Relaxed structures: Fm-3m CrN(100) on Pnma CaZrO3(010)

2 cells of CrN(100) on 1 of CaZrO3(010), with [01-1] along [001]; the film is strained by −3.4% and −3.4% in the plane and +3.7% along its normal. The learned potential PET-MAD placed the film on the substrate, for up to three pairs of terminations. DFT then relaxed up to 6 Å on each side of the interface, with the rest of the substrate held and the rest of the film rigid, and the same atoms of each slab alone.

The interface (10 Ca, 44 Cr, 44 N, 30 O and 10 Zr atoms), relaxed in r2SCAN+rVV10:
138
Lattice="5.572 0 0 0 5.7655 0 0 0 56" pbc="T T F"
O 3.321 2.58 7.115
O 5.037 5.459 7.115
Ca 2.929 0.346 7.294
Ca 5.432 3.229 7.295
O 1.045 1.763 8.635
O 1.741 4.645 8.633
Zr 0.021 0.01 9.051
Zr 2.767 2.892 9.051
O 3.823 1.065 9.474
O 4.538 3.946 9.471
O 0.596 0.247 11.093
Ca 5.514 2.579 11.099
O 2.19 3.131 11.093
Ca 2.843 5.461 11.099
O 3.882 1.151 12.623
O 4.475 4.034 12.623
Zr 0 0 13.077
Zr 2.786 2.883 13.077
O 1.096 1.732 13.531
O 1.69 4.615 13.531
Ca 2.711 0.302 15.077
O 3.383 2.644 15.077
Ca 0.075 3.185 15.077
O 4.975 5.527 15.077
O 1.096 1.732 16.622
O 1.69 4.615 16.622
Zr 0 0 17.076
Zr 2.786 2.883 17.076
O 3.882 1.151 17.531
O 4.475 4.034 17.531
O 0.597 0.239 19.076
Ca 5.497 2.581 19.076
O 2.189 3.122 19.076
Ca 2.861 5.464 19.076
O 3.896 1.161 20.605
O 4.465 4.043 20.605
Zr 2.786 2.871 21.074
Zr 0.003 5.754 21.072
O 1.104 1.724 21.558
O 1.685 4.606 21.559
Ca 2.706 0.26 23.135
O 3.394 2.669 23.065
Ca 0.086 3.143 23.135
O 4.966 5.549 23.061
O 1.271 1.58 24.645
O 1.525 4.464 24.647
Zr 5.555 0.035 25.031
Zr 2.812 2.918 25.041
O 4.025 1.301 25.374
O 4.344 4.182 25.373
N 0.04 5.742 27.332
Cr 4.187 1.391 27.373
N 2.786 2.859 27.352
Cr 4.231 4.277 27.374
Cr 1.422 1.416 27.483
N 0.029 2.837 27.482
Cr 1.415 4.301 27.48
N 2.8 5.719 27.491
N 1.293 1.402 29.47
N 4.084 1.409 29.494
Cr 2.704 2.849 29.486
Cr 5.476 2.845 29.496
N 1.29 4.292 29.469
N 4.087 4.285 29.498
Cr 2.711 5.728 29.486
Cr 5.478 5.731 29.502
Cr 1.19 1.409 31.602
Cr 3.968 1.407 31.583
N 2.577 2.849 31.574
N 5.367 2.849 31.621
Cr 1.189 4.289 31.602
Cr 3.969 4.291 31.583
N 2.578 5.732 31.616
N 5.365 5.732 31.574
N 1.071 1.409 33.675
N 3.857 1.409 33.675
Cr 2.464 2.851 33.675
Cr 5.25 2.851 33.675
N 1.071 4.292 33.675
N 3.857 4.292 33.675
Cr 2.464 5.734 33.675
Cr 5.25 5.734 33.675
Cr 0.97 1.409 35.824
Cr 3.756 1.409 35.824
N 2.363 2.851 35.824
N 5.149 2.851 35.824
Cr 0.97 4.292 35.824
Cr 3.756 4.292 35.824
N 2.363 5.734 35.824
N 5.149 5.734 35.824
N 0.869 1.409 37.974
N 3.655 1.409 37.974
Cr 2.262 2.851 37.974
Cr 5.048 2.851 37.974
N 0.869 4.292 37.974
N 3.655 4.292 37.974
Cr 2.262 5.734 37.974
Cr 5.048 5.734 37.974
Cr 0.768 1.409 40.124
Cr 3.554 1.409 40.124
N 2.161 2.851 40.124
N 4.947 2.851 40.124
Cr 0.768 4.292 40.124
Cr 3.554 4.292 40.124
N 2.161 5.734 40.124
N 4.947 5.734 40.124
N 0.667 1.409 42.274
N 3.453 1.409 42.274
Cr 2.06 2.851 42.274
Cr 4.846 2.851 42.274
N 0.667 4.292 42.274
N 3.453 4.292 42.274
Cr 2.06 5.734 42.274
Cr 4.846 5.734 42.274
Cr 0.566 1.409 44.423
Cr 3.352 1.409 44.423
N 1.959 2.851 44.423
N 4.745 2.851 44.423
Cr 0.566 4.292 44.423
Cr 3.352 4.292 44.423
N 1.959 5.734 44.423
N 4.745 5.734 44.423
N 0.465 1.409 46.573
N 3.251 1.409 46.573
Cr 1.858 2.851 46.573
Cr 4.644 2.851 46.573
N 0.465 4.292 46.573
N 3.251 4.292 46.573
Cr 1.858 5.734 46.573
Cr 4.644 5.734 46.573
Cr 0.364 1.409 48.723
Cr 3.15 1.409 48.723
N 1.757 2.851 48.723
N 4.543 2.851 48.723
Cr 0.364 4.292 48.723
Cr 3.15 4.292 48.723
N 1.757 5.734 48.723
N 4.543 5.734 48.723

The strained slab of Fm-3m CrN(100) alone (44 Cr and 44 N atoms), relaxed in r2SCAN+rVV10:
88
Lattice="5.572 0 0 0 5.7655 0 0 0 34.56" pbc="T T F"
N 0.023 2.866 6.711
N 2.809 2.866 6.711
N 0.023 5.749 6.711
N 2.809 5.749 6.711
Cr 1.428 1.424 6.773
Cr 4.214 1.424 6.773
Cr 1.428 4.307 6.773
Cr 4.214 4.307 6.773
N 1.294 1.424 8.77
N 4.08 1.424 8.77
Cr 2.705 2.866 8.797
Cr 5.491 2.866 8.797
N 1.294 4.307 8.77
N 4.08 4.307 8.77
Cr 2.705 5.749 8.797
Cr 5.491 5.749 8.797
Cr 1.206 1.424 10.902
Cr 3.992 1.424 10.902
N 2.596 2.866 10.895
N 5.382 2.866 10.895
Cr 1.206 4.307 10.902
Cr 3.992 4.307 10.902
N 2.596 5.748 10.895
N 5.382 5.749 10.895
N 1.096 1.424 12.98
N 3.882 1.424 12.98
Cr 2.489 2.866 12.98
Cr 5.275 2.866 12.98
N 1.096 4.307 12.98
N 3.882 4.307 12.98
Cr 2.489 5.748 12.98
Cr 5.275 5.748 12.98
Cr 0.995 1.424 15.13
Cr 3.781 1.424 15.13
N 2.388 2.866 15.13
N 5.174 2.866 15.13
Cr 0.995 4.307 15.13
Cr 3.781 4.307 15.13
N 2.388 5.748 15.13
N 5.174 5.748 15.13
N 0.894 1.424 17.28
N 3.68 1.424 17.28
Cr 2.287 2.866 17.28
Cr 5.073 2.866 17.28
N 0.894 4.307 17.28
N 3.68 4.307 17.28
Cr 2.287 5.748 17.28
Cr 5.073 5.748 17.28
Cr 0.793 1.424 19.43
Cr 3.579 1.424 19.43
N 2.186 2.866 19.43
N 4.972 2.866 19.43
Cr 0.793 4.307 19.43
Cr 3.579 4.307 19.43
N 2.186 5.748 19.43
N 4.972 5.748 19.43
N 0.692 1.424 21.579
N 3.478 1.424 21.579
Cr 2.085 2.866 21.579
Cr 4.871 2.866 21.579
N 0.692 4.307 21.579
N 3.478 4.307 21.579
Cr 2.085 5.748 21.579
Cr 4.871 5.748 21.579
Cr 0.591 1.424 23.729
Cr 3.377 1.424 23.729
N 1.984 2.866 23.729
N 4.77 2.866 23.729
Cr 0.591 4.307 23.729
Cr 3.377 4.307 23.729
N 1.984 5.748 23.729
N 4.77 5.748 23.729
N 0.49 1.424 25.879
N 3.276 1.424 25.879
Cr 1.883 2.866 25.879
Cr 4.669 2.866 25.879
N 0.49 4.307 25.879
N 3.276 4.307 25.879
Cr 1.883 5.748 25.879
Cr 4.669 5.748 25.879
Cr 0.389 1.424 28.029
Cr 3.175 1.424 28.029
N 1.782 2.866 28.029
N 4.568 2.866 28.029
Cr 0.389 4.307 28.029
Cr 3.175 4.307 28.029
N 1.782 5.748 28.029
N 4.568 5.748 28.029

The interface (10 Ca, 44 Cr, 44 N, 30 O and 10 Zr atoms), relaxed in r2SCAN+rVV10:
138
Lattice="5.572 0 0 0 5.7655 0 0 0 56" pbc="T T F"
O 3.847 1.101 6.9
O 4.512 3.982 6.897
Zr 5.446 0.007 7.323
Zr 2.91 2.891 7.323
O 1.19 1.575 7.679
O 1.596 4.459 7.678
Ca 2.647 0.253 9.118
Ca 0.138 3.135 9.119
O 3.409 2.646 9.235
O 4.949 5.529 9.235
O 1.104 1.714 10.758
O 1.682 4.597 10.758
Zr 2.782 2.864 11.242
Zr 0.004 5.747 11.243
O 3.882 1.151 11.686
O 4.475 4.034 11.686
O 0.597 0.239 13.232
Ca 5.497 2.581 13.232
O 2.189 3.122 13.232
Ca 2.861 5.464 13.232
O 3.882 1.151 14.777
O 4.475 4.034 14.777
Zr 0 0 15.232
Zr 2.786 2.883 15.232
O 1.096 1.732 15.686
O 1.69 4.615 15.686
Ca 2.711 0.302 17.231
O 3.383 2.644 17.231
Ca 0.075 3.185 17.231
O 4.975 5.527 17.231
O 1.096 1.732 18.777
O 1.69 4.615 18.777
Zr 0 0 19.231
Zr 2.786 2.883 19.231
O 3.882 1.151 19.685
O 4.475 4.034 19.685
O 0.585 0.232 21.234
Ca 5.519 2.577 21.186
O 2.198 3.116 21.233
Ca 2.838 5.459 21.187
O 3.846 1.105 22.73
O 4.51 3.985 22.731
Zr 5.519 0.02 23.255
Zr 2.834 2.901 23.256
O 1.134 1.677 23.705
O 1.649 4.561 23.707
Ca 2.738 0.387 24.982
Ca 0.037 3.27 24.96
O 3.551 2.506 25.159
O 4.797 5.392 25.155
Cr 4.087 2.373 27.274
Cr 4.324 5.256 27.291
N 2.799 0.858 27.385
N 0.044 0.98 27.404
N 0.038 3.74 27.355
N 2.794 3.859 27.427
Cr 1.483 2.347 27.544
Cr 1.363 5.226 27.518
Cr 2.73 0.907 29.441
N 4.094 2.363 29.426
N 4.111 5.248 29.438
Cr 5.492 0.938 29.479
N 1.312 2.366 29.485
Cr 2.734 3.816 29.45
Cr 5.493 3.796 29.48
N 1.297 5.247 29.474
N 2.6 0.917 31.567
N 5.382 0.923 31.573
Cr 1.219 2.36 31.581
Cr 3.981 2.362 31.563
N 2.6 3.805 31.581
N 5.382 3.8 31.556
Cr 1.211 5.245 31.581
Cr 3.989 5.243 31.561
Cr 2.48 0.917 33.65
Cr 5.266 0.917 33.65
N 1.087 2.358 33.65
N 3.873 2.358 33.65
Cr 2.48 3.8 33.65
Cr 5.266 3.8 33.65
N 1.087 5.241 33.65
N 3.873 5.241 33.65
N 2.38 0.917 35.799
N 5.165 0.917 35.799
Cr 0.986 2.358 35.799
Cr 3.772 2.358 35.799
N 2.38 3.8 35.799
N 5.165 3.8 35.799
Cr 0.986 5.241 35.799
Cr 3.772 5.241 35.799
Cr 2.279 0.917 37.949
Cr 5.065 0.917 37.949
N 0.886 2.358 37.949
N 3.672 2.358 37.949
Cr 2.279 3.8 37.949
Cr 5.065 3.8 37.949
N 0.886 5.241 37.949
N 3.672 5.241 37.949
N 2.178 0.917 40.099
N 4.964 0.917 40.099
Cr 0.785 2.358 40.099
Cr 3.571 2.358 40.099
N 2.178 3.8 40.099
N 4.964 3.8 40.099
Cr 0.785 5.241 40.099
Cr 3.571 5.241 40.099
Cr 2.077 0.917 42.249
Cr 4.863 0.917 42.249
N 0.684 2.358 42.249
N 3.47 2.358 42.249
Cr 2.077 3.8 42.249
Cr 4.863 3.8 42.249
N 0.684 5.241 42.249
N 3.47 5.241 42.249
N 1.976 0.917 44.398
N 4.762 0.917 44.398
Cr 0.583 2.358 44.398
Cr 3.369 2.358 44.398
N 1.976 3.8 44.398
N 4.762 3.8 44.398
Cr 0.583 5.241 44.398
Cr 3.369 5.241 44.398
Cr 1.875 0.917 46.548
Cr 4.661 0.917 46.548
N 0.482 2.358 46.548
N 3.268 2.358 46.548
Cr 1.875 3.8 46.548
Cr 4.661 3.8 46.548
N 0.482 5.241 46.548
N 3.268 5.241 46.548
N 1.774 0.917 48.698
N 4.56 0.917 48.698
Cr 0.381 2.358 48.698
Cr 3.167 2.358 48.698
N 1.774 3.8 48.698
N 4.56 3.8 48.698
Cr 0.381 5.241 48.698
Cr 3.167 5.241 48.698
